Relaxed structures from a DFT study of these cases:
- I in place of one Al atom in the top plane of the Al-terminated γ-TiAl(110) surface; indices of the four-atom cell
- I in place of one Al atom 2.7 Å below the Al-terminated γ-TiAl(110) surface; indices of the four-atom cell
- I in place of one Al atom 5.5 Å below the Al-terminated γ-TiAl(110) surface; indices of the four-atom cell

They can include metastable forms, forms that only their symmetry keeps from distorting, and reference structures, such as a clean host or a free molecule. Many lattices were held, and may come from another functional. Learned potentials proposed many of the starting structures, and made any amorphous part.

A slab (29 Al, 1 I and 24 Ti atoms), relaxed in rev-vdW-DF2 with the first 18 atoms held:
54
Lattice="8.5959 0 0 -2.7507 7.9604 0 0 0 24.7" pbc="T T F"
Al 4.298 0 5.5
Al -0.459 1.327 5.5
Al 3.381 2.654 5.5
Al -1.375 3.98 5.5
Al 2.464 5.307 5.5
Al -2.292 6.634 5.5
Ti 1.92 0.663 6.904
Ti 5.759 1.99 6.904
Ti 1.003 3.317 6.904
Ti 4.842 4.644 6.904
Ti 0.086 5.97 6.904
Ti 3.925 7.297 6.904
Al 4.298 0 8.307
Al -0.459 1.327 8.307
Al 3.381 2.654 8.307
Al -1.375 3.98 8.307
Al 2.464 5.307 8.307
Al -2.292 6.634 8.307
Ti 1.92 0.663 9.729
Ti 5.759 1.99 9.729
Ti 1.001 3.316 9.733
Ti 4.846 4.643 9.732
Ti 0.083 5.971 9.732
Ti 3.927 7.299 9.733
Al -0.458 1.327 11.116
Al 3.38 2.655 11.121
Al -1.376 3.981 11.117
Al 2.464 5.307 11.115
Al -2.292 6.633 11.117
Al 1.549 7.959 11.121
Ti 1.91 0.659 12.498
Ti 5.769 1.996 12.498
Ti 0.984 3.31 12.511
Ti 4.859 4.648 12.51
Ti 0.07 5.967 12.51
Ti 3.944 7.304 12.512
Al 2.464 5.308 13.814
Al -0.459 1.328 13.935
Al 3.375 2.658 13.914
Al -1.376 3.995 13.947
Al 6.304 6.62 13.947
Al 1.553 7.958 13.914
Ti 1.89 0.651 15.328
Ti 5.787 2.004 15.329
Ti 0.995 3.33 15.374
Ti 4.794 4.646 15.364
Ti 0.133 5.97 15.364
Ti 3.932 7.286 15.375
Al 4.264 0.111 16.592
Al 3.411 2.546 16.592
Al -0.459 1.328 16.668
Al 7.187 3.996 16.652
Al -2.259 6.619 16.652
I 2.462 5.308 17.212

A slab (29 Al, 1 I and 24 Ti atoms), relaxed in rev-vdW-DF2 with the first 18 atoms held:
54
Lattice="8.5959 0 0 -2.7507 7.9604 0 0 0 24.7" pbc="T T F"
Al 4.298 0 5.5
Al -0.459 1.327 5.5
Al 3.381 2.654 5.5
Al -1.375 3.98 5.5
Al 2.464 5.307 5.5
Al -2.292 6.634 5.5
Ti 1.92 0.663 6.904
Ti 5.759 1.99 6.904
Ti 1.003 3.317 6.904
Ti 4.842 4.644 6.904
Ti 0.086 5.97 6.904
Ti 3.925 7.297 6.904
Al 4.298 0 8.307
Al -0.459 1.327 8.307
Al 3.381 2.654 8.307
Al -1.375 3.98 8.307
Al 2.464 5.307 8.307
Al -2.292 6.634 8.307
Ti 1.904 0.652 9.734
Ti 5.78 1.992 9.736
Ti 0.982 3.314 9.736
Ti 4.858 4.654 9.735
Ti 0.085 5.969 9.735
Ti 3.926 7.297 9.735
Al 3.381 2.653 10.98
Al -0.454 1.328 11.124
Al 7.217 3.978 11.124
Al 2.464 5.308 11.135
Al -2.292 6.633 11.117
Al 1.547 7.959 11.135
Ti 1.906 0.645 12.506
Ti 5.781 1.981 12.505
Ti 0.981 3.325 12.506
Ti 4.857 4.661 12.507
Ti 0.046 5.953 12.511
Ti 3.966 7.313 12.511
Al -0.445 1.333 13.94
Al 7.207 3.974 13.94
Al 2.425 5.416 13.934
Al -2.292 6.633 13.94
Al 1.587 7.851 13.932
I 3.381 2.653 13.998
Ti 1.888 0.614 15.397
Ti 5.824 1.975 15.391
Ti 0.937 3.333 15.392
Ti 4.874 4.692 15.397
Ti 0.043 5.954 15.368
Ti 3.968 7.314 15.368
Al 2.46 5.319 16.642
Al 1.552 7.948 16.642
Al -0.453 1.324 16.695
Al 7.214 3.983 16.694
Al -2.293 6.633 16.698
Al 3.38 2.654 16.853

A slab (29 Al, 1 I and 24 Ti atoms), relaxed in rev-vdW-DF2 with the first 18 atoms held:
54
Lattice="8.5959 0 0 -2.7507 7.9604 0 0 0 24.7" pbc="T T F"
Al 4.298 0 5.5
Al -0.459 1.327 5.5
Al 3.381 2.654 5.5
Al -1.375 3.98 5.5
Al 2.464 5.307 5.5
Al -2.292 6.634 5.5
Ti 1.92 0.663 6.904
Ti 5.759 1.99 6.904
Ti 1.003 3.317 6.904
Ti 4.842 4.644 6.904
Ti 0.086 5.97 6.904
Ti 3.925 7.297 6.904
Al 4.298 0 8.307
Al -0.459 1.327 8.307
Al 3.381 2.654 8.307
Al -1.375 3.98 8.307
Al 2.464 5.307 8.307
Al -2.292 6.634 8.307
Ti 1.9 0.637 9.734
Ti 5.795 1.983 9.735
Ti 0.966 3.326 9.736
Ti 4.862 4.671 9.734
Ti 0.05 5.957 9.738
Ti 3.96 7.312 9.738
Al -0.451 1.336 11.146
Al 7.21 3.979 11.147
Al 2.425 5.418 11.141
Al -2.294 6.638 11.144
Al 1.585 7.856 11.14
I 3.379 2.657 11.191
Ti 0.049 5.962 12.539
Ti 3.958 7.318 12.538
Ti 1.898 0.645 12.571
Ti 5.791 1.99 12.572
Ti 0.967 3.33 12.573
Ti 4.86 4.675 12.573
Al 4.294 0.012 13.955
Al -0.457 1.333 13.975
Al 7.214 3.989 13.975
Al 2.463 5.311 13.955
Al -2.295 6.642 13.975
Al 3.378 2.662 14.155
Ti 1.901 0.664 15.404
Ti 5.776 2.004 15.403
Ti 0.98 3.322 15.403
Ti 4.856 4.662 15.405
Ti 0.091 5.983 15.384
Ti 3.914 7.303 15.385
Al 4.294 0.017 16.699
Al 8.128 1.327 16.718
Al -1.372 4 16.719
Al 2.461 5.311 16.698
Al -2.295 6.645 16.711
Al 3.377 2.665 16.783
